Computed properties of AuAs3O6 (P2/m)

This crystal was derived from CuBi3O6 (P-1; itself a constructed crystal) by replacing Cu by Au, then replacing Bi by As.

We optimised the atoms and lattice with plane-wave PBEsol in VASP, keeping the symmetry. We then ran the hybrid HSE06 (VASP) on the result.

Computing times, on virtual CPUs of a shared Intel Xeon server
Method | k-points | One run
PBEsol (VASP) | 7×5×4 | 2.2 min on 1 CPU
r2SCAN (VASP) | 7×5×4 | 2.1 min on 2 CPUs
TM (VASP) | 7×5×4 | 2.1 min on 4 CPUs
r2SCAN0 (VASP) | 4×3×2 | 3.2 min on 8 CPUs
HSE06 (VASP) | 4×3×2 | 2.8 min on 8 CPUs
One run is the wall time to compute the 10-atom cell from scratch, at fixed geometry with those k-points, plus any analysis of its bands, orbitals and charges, which differs between methods.

A machine-learned potential finds that this structure, once disturbed, distorts and gains at least 214 meV per atom.

The crystal is monoclinic (P2/m). Its primitive cell in JSON:
{"lattice_angstrom": [[3.921, 0.0041, 0.0789], [-0.0059, 5.1822, 0.024], [-1.2786, -0.0312, 6.4262]], "species": ["O", "O", "O", "O", "O", "O", "Au", "As", "As", "As"], "fractional": [[0.0321, 0.2518, 0.2755], [0.9679, 0.7482, 0.7245], [0.0321, 0.7482, 0.2755], [0.9679, 0.2518, 0.7245], [0.5, 0.7304, 0.0], [0.5, 0.2696, 0.0], [0.0, 0.0, 0.5], [0.0, 0.0, 0.0], [0.354, 0.5, 0.7604], [0.646, 0.5, 0.2396]]}

Property | PBEsol | HSE06
Band gap (eV) | 0.27 | 1.42
Formation energy (eV/atom) | −0.728 | n/a
Volume per atom (Å³) | 13.11 | n/a
Highest TO phonon at Γ (cm⁻¹) | 630 | n/a

In GPAW, PBEsol gives a band gap of 0.17 eV and a formation energy of −0.645 eV/atom. r2SCAN0 typically makes a semiconductor's gap 0.7 eV too wide. The hybrid r2SCAN0 in the program VASP disagrees on the band gap, giving 2.25 eV.

At 0 K, PBEsol finds it unstable, with imaginary vibration at the zone centre (down to 172i cm⁻¹).